Relaxed structures: P42/mnm TiO2(100) on Pnma BaI2(001)

7 cells of TiO2(100) on 2 of BaI2(001), with [01-1] along [010]; the film is strained by +2.4% and −3.3% in the plane and +0.9% along its normal. The learned potential PET-MAD placed the film on the substrate, for up to three pairs of terminations. DFT then relaxed up to 6 Å on each side of the interface, with the rest of the substrate held and the rest of the film rigid, and the same atoms of each slab alone.

The interface (16 Ba, 32 I, 112 O and 56 Ti atoms), relaxed in r2SCAN+rVV10:
216
Lattice="5.2851 0 0 0 17.7908 0 0 0 53.76" pbc="T T F"
I 3.955 8.767 7.152
I 3.955 17.662 7.152
I 1.316 3.152 7.96
Ba 1.312 6.72 8.01
I 1.316 12.047 7.96
Ba 1.312 15.615 8.01
I 3.954 5.596 9.817
I 3.954 14.492 9.817
Ba 3.952 2.142 10.113
Ba 3.952 11.037 10.113
I 1.318 8.65 10.858
I 1.318 17.545 10.858
I 1.321 4.21 12.552
I 1.321 13.105 12.552
Ba 3.964 6.655 13.068
Ba 3.964 15.551 13.068
I 3.964 1.275 13.601
I 3.964 10.17 13.601
I 1.321 7.62 15.096
I 1.321 16.516 15.096
Ba 1.321 2.24 15.629
Ba 1.321 11.135 15.629
I 3.964 4.686 16.145
I 3.964 13.581 16.145
I 3.964 0.238 17.9
I 3.964 9.133 17.9
Ba 1.321 6.688 18.416
Ba 1.321 15.583 18.416
I 1.321 3.173 18.949
I 1.321 12.068 18.949
I 3.964 5.723 20.444
I 3.964 14.618 20.444
Ba 3.964 2.208 20.977
Ba 3.964 11.103 20.977
I 1.321 8.657 21.493
I 1.321 17.553 21.493
I 1.243 4.242 23.221
I 1.344 13.038 23.175
Ba 4.002 15.49 23.835
Ba 3.92 6.603 23.89
I 3.88 1.153 24.223
I 4.005 9.97 24.268
I 1.364 16.469 26.035
Ba 1.204 2.171 26.108
Ba 1.383 11.092 26.202
I 1.379 7.565 26.348
I 3.973 13.211 26.563
I 3.708 4.408 26.677
O 3.877 0.088 28.478
O 3.027 10.221 28.473
O 2.079 2.386 28.63
O 0.733 4.997 28.566
O 4.344 7.552 28.621
O 1.401 12.609 28.587
O 5.163 15.169 28.648
Ti 0.468 6.6 29.386
Ti 2.013 4.051 29.464
Ti 4.195 9.109 29.499
Ti 2.771 11.72 29.523
Ti 1.188 14.202 29.496
Ti 4.996 16.752 29.491
Ti 3.476 1.505 29.552
O 3.74 3.424 30.217
O 0.662 8.57 30.208
O 1.434 16.176 30.247
O 5.201 0.916 30.342
O 2.178 6.017 30.259
O 4.466 11.087 30.289
O 2.944 13.635 30.259
O 2.501 0.822 30.926
O 1.032 3.404 30.921
O 4.773 5.933 30.862
O 3.238 8.487 30.919
O 1.765 11.013 30.903
O 0.246 13.557 30.925
O 4.002 16.114 30.91
Ti 4.702 4.13 31.703
Ti 3.145 6.613 31.73
Ti 1.619 9.164 31.739
Ti 2.383 16.803 31.75
Ti 0.861 1.566 31.782
Ti 0.139 11.716 31.753
Ti 3.9 14.265 31.755
O 4.67 2.408 32.632
O 3.175 4.912 32.608
O 1.644 7.461 32.616
O 0.144 10.002 32.63
O 3.917 12.551 32.63
O 2.404 15.08 32.629
O 0.905 17.625 32.652
O 2.026 2.382 33.197
O 0.522 4.925 33.171
O 4.292 7.459 33.177
O 2.778 9.999 33.18
O 1.271 12.545 33.187
O 5.044 15.085 33.178
O 3.537 17.628 33.182
Ti 3.506 1.658 34.07
Ti 1.996 4.199 34.07
Ti 0.486 6.741 34.07
Ti 4.261 9.282 34.07
Ti 2.751 11.824 34.07
Ti 1.241 14.365 34.07
Ti 5.016 16.907 34.07
O 5.019 0.772 34.99
O 3.509 3.313 34.99
O 1.999 5.855 34.99
O 0.489 8.396 34.99
O 4.264 10.938 34.99
O 2.754 13.479 34.99
O 1.244 16.021 34.99
O 2.375 0.767 35.48
O 0.865 3.309 35.48
O 4.64 5.851 35.48
O 3.13 8.392 35.48
O 1.62 10.934 35.48
O 0.11 13.475 35.48
O 3.885 16.017 35.48
Ti 0.863 1.654 36.385
Ti 4.638 4.195 36.385
Ti 3.128 6.737 36.385
Ti 1.618 9.278 36.385
Ti 0.108 11.82 36.385
Ti 3.883 14.361 36.385
Ti 2.373 16.903 36.385
O 4.657 2.356 37.305
O 3.147 4.898 37.305
O 1.637 7.439 37.305
O 0.127 9.981 37.305
O 3.902 12.523 37.305
O 2.392 15.064 37.305
O 0.882 17.606 37.305
O 2.014 2.36 37.794
O 0.504 4.902 37.794
O 4.279 7.443 37.794
O 2.769 9.985 37.794
O 1.259 12.526 37.794
O 5.034 15.068 37.794
O 3.524 17.609 37.794
Ti 3.506 1.658 38.698
Ti 1.996 4.199 38.698
Ti 0.486 6.741 38.698
Ti 4.261 9.282 38.698
Ti 2.751 11.824 38.698
Ti 1.241 14.365 38.698
Ti 5.016 16.907 38.698
O 5.019 0.772 39.619
O 3.509 3.313 39.619
O 1.999 5.855 39.619
O 0.489 8.396 39.619
O 4.264 10.938 39.619
O 2.754 13.479 39.619
O 1.244 16.021 39.619
O 2.375 0.767 40.109
O 0.865 3.309 40.109
O 4.64 5.851 40.109
O 3.13 8.392 40.109
O 1.62 10.934 40.109
O 0.11 13.475 40.109
O 3.885 16.017 40.109
Ti 0.863 1.654 41.013
Ti 4.638 4.195 41.013
Ti 3.128 6.737 41.013
Ti 1.618 9.278 41.013
Ti 0.108 11.82 41.013
Ti 3.883 14.361 41.013
Ti 2.373 16.903 41.013
O 4.688 2.377 41.921
O 3.178 4.919 41.921
O 1.668 7.46 41.921
O 0.158 10.002 41.921
O 3.933 12.543 41.921
O 2.423 15.085 41.921
O 0.913 17.626 41.921
O 2.048 2.377 42.454
O 0.538 4.918 42.454
O 4.313 7.46 42.454
O 2.803 10.002 42.454
O 1.293 12.543 42.454
O 5.068 15.085 42.454
O 3.558 17.626 42.454
Ti 3.519 1.54 43.341
Ti 2.009 4.081 43.341
Ti 0.499 6.623 43.341
Ti 4.274 9.164 43.341
Ti 2.764 11.706 43.341
Ti 1.254 14.247 43.341
Ti 5.029 16.789 43.341
O 5.144 0.829 44.207
O 3.634 3.371 44.207
O 2.123 5.913 44.207
O 0.614 8.454 44.207
O 4.389 10.996 44.207
O 2.879 13.537 44.207
O 1.369 16.079 44.207
O 2.576 0.926 44.821
O 1.066 3.467 44.821
O 4.841 6.009 44.821
O 3.331 8.551 44.821
O 1.821 11.092 44.821
O 0.311 13.634 44.821
O 4.086 16.175 44.821
Ti 0.839 1.488 45.599
Ti 4.614 4.03 45.599
Ti 3.104 6.571 45.599
Ti 1.594 9.113 45.599
Ti 0.084 11.654 45.599
Ti 3.859 14.196 45.599
Ti 2.349 16.737 45.599
O 4.915 2.526 46.569
O 3.405 5.067 46.569
O 1.894 7.609 46.569
O 0.384 10.15 46.569
O 4.16 12.692 46.569
O 2.649 15.234 46.569
O 1.139 17.775 46.569

The strained slab of P42/mnm TiO2(100) alone (112 O and 56 Ti atoms), relaxed in r2SCAN+rVV10:
168
Lattice="5.2851 0 0 0 17.7908 0 0 0 32" pbc="T T F"
O 2.244 2.52 6.976
O 0.734 5.062 6.976
O 4.509 7.603 6.976
O 2.998 10.145 6.976
O 1.489 12.687 6.976
O 5.263 15.228 6.976
O 3.754 17.77 6.976
Ti 3.453 1.488 7.942
Ti 1.943 4.03 7.942
Ti 0.433 6.571 7.942
Ti 4.208 9.113 7.942
Ti 2.698 11.654 7.942
Ti 1.188 14.196 7.942
Ti 4.963 16.737 7.942
O 5.187 0.912 8.727
O 3.678 3.453 8.726
O 2.167 5.995 8.726
O 0.657 8.536 8.726
O 4.433 11.078 8.726
O 2.922 13.619 8.727
O 1.413 16.161 8.726
O 2.475 0.827 9.345
O 0.966 3.369 9.346
O 4.741 5.91 9.346
O 3.231 8.452 9.346
O 1.72 10.993 9.346
O 0.21 13.535 9.345
O 3.986 16.076 9.346
Ti 0.855 1.533 10.201
Ti 4.631 4.075 10.2
Ti 3.12 6.616 10.201
Ti 1.61 9.158 10.2
Ti 0.1 11.699 10.2
Ti 3.875 14.241 10.201
Ti 2.365 16.783 10.2
O 4.655 2.368 11.088
O 3.145 4.909 11.088
O 1.635 7.451 11.088
O 0.125 9.992 11.088
O 3.9 12.534 11.088
O 2.39 15.076 11.088
O 0.88 17.617 11.089
O 2.007 2.369 11.628
O 0.497 4.911 11.628
O 4.273 7.452 11.628
O 2.763 9.994 11.628
O 1.252 12.535 11.628
O 5.028 15.077 11.628
O 3.518 17.619 11.628
Ti 3.48 1.643 12.524
Ti 1.97 4.185 12.524
Ti 0.46 6.726 12.524
Ti 4.235 9.268 12.524
Ti 2.725 11.809 12.524
Ti 1.215 14.351 12.524
Ti 4.99 16.892 12.524
O 4.993 0.757 13.445
O 3.483 3.299 13.445
O 1.973 5.84 13.445
O 0.463 8.382 13.445
O 4.238 10.923 13.445
O 2.728 13.465 13.445
O 1.218 16.006 13.445
O 2.349 0.753 13.935
O 0.839 3.295 13.935
O 4.614 5.836 13.935
O 3.104 8.378 13.935
O 1.594 10.919 13.935
O 0.084 13.461 13.935
O 3.859 16.002 13.935
Ti 0.837 1.639 14.839
Ti 4.612 4.181 14.839
Ti 3.102 6.722 14.839
Ti 1.591 9.264 14.839
Ti 0.082 11.805 14.839
Ti 3.857 14.347 14.839
Ti 2.346 16.889 14.839
O 4.631 2.342 15.76
O 3.121 4.883 15.76
O 1.611 7.425 15.76
O 0.101 9.966 15.76
O 3.876 12.508 15.76
O 2.365 15.05 15.76
O 0.856 17.591 15.76
O 1.988 2.346 16.249
O 0.478 4.887 16.249
O 4.253 7.429 16.249
O 2.743 9.97 16.249
O 1.232 12.512 16.249
O 5.008 15.053 16.249
O 3.498 17.595 16.249
Ti 3.48 1.643 17.153
Ti 1.97 4.185 17.153
Ti 0.46 6.726 17.153
Ti 4.235 9.268 17.153
Ti 2.725 11.809 17.153
Ti 1.215 14.351 17.153
Ti 4.99 16.892 17.153
O 4.993 0.757 18.074
O 3.483 3.299 18.074
O 1.973 5.84 18.074
O 0.463 8.382 18.074
O 4.238 10.923 18.074
O 2.728 13.465 18.074
O 1.218 16.006 18.074
O 2.349 0.753 18.564
O 0.839 3.295 18.564
O 4.614 5.836 18.564
O 3.104 8.378 18.564
O 1.594 10.919 18.564
O 0.084 13.461 18.564
O 3.859 16.002 18.564
Ti 0.837 1.639 19.468
Ti 4.612 4.181 19.468
Ti 3.102 6.722 19.468
Ti 1.591 9.264 19.468
Ti 0.082 11.805 19.468
Ti 3.857 14.347 19.468
Ti 2.346 16.889 19.468
O 4.662 2.363 20.376
O 3.152 4.904 20.376
O 1.642 7.446 20.376
O 0.132 9.987 20.376
O 3.907 12.529 20.376
O 2.397 15.07 20.376
O 0.887 17.612 20.376
O 2.022 2.362 20.909
O 0.512 4.904 20.909
O 4.287 7.446 20.909
O 2.777 9.987 20.909
O 1.267 12.529 20.909
O 5.042 15.07 20.909
O 3.532 17.612 20.909
Ti 3.493 1.525 21.796
Ti 1.983 4.067 21.796
Ti 0.473 6.608 21.796
Ti 4.248 9.15 21.796
Ti 2.738 11.691 21.796
Ti 1.228 14.233 21.796
Ti 5.003 16.775 21.796
O 5.118 0.815 22.662
O 3.608 3.357 22.662
O 2.097 5.898 22.662
O 0.587 8.44 22.662
O 4.363 10.981 22.662
O 2.852 13.523 22.662
O 1.342 16.064 22.662
O 2.55 0.911 23.276
O 1.04 3.453 23.276
O 4.815 5.995 23.276
O 3.305 8.536 23.276
O 1.795 11.078 23.276
O 0.285 13.619 23.276
O 4.06 16.161 23.276
Ti 0.813 1.474 24.054
Ti 4.588 4.015 24.054
Ti 3.078 6.557 24.054
Ti 1.568 9.098 24.054
Ti 0.058 11.64 24.054
Ti 3.833 14.181 24.054
Ti 2.323 16.723 24.054
O 4.888 2.511 25.024
O 3.378 5.053 25.024
O 1.868 7.595 25.024
O 0.358 10.136 25.024
O 4.133 12.678 25.024
O 2.623 15.219 25.024
O 1.113 17.761 25.024
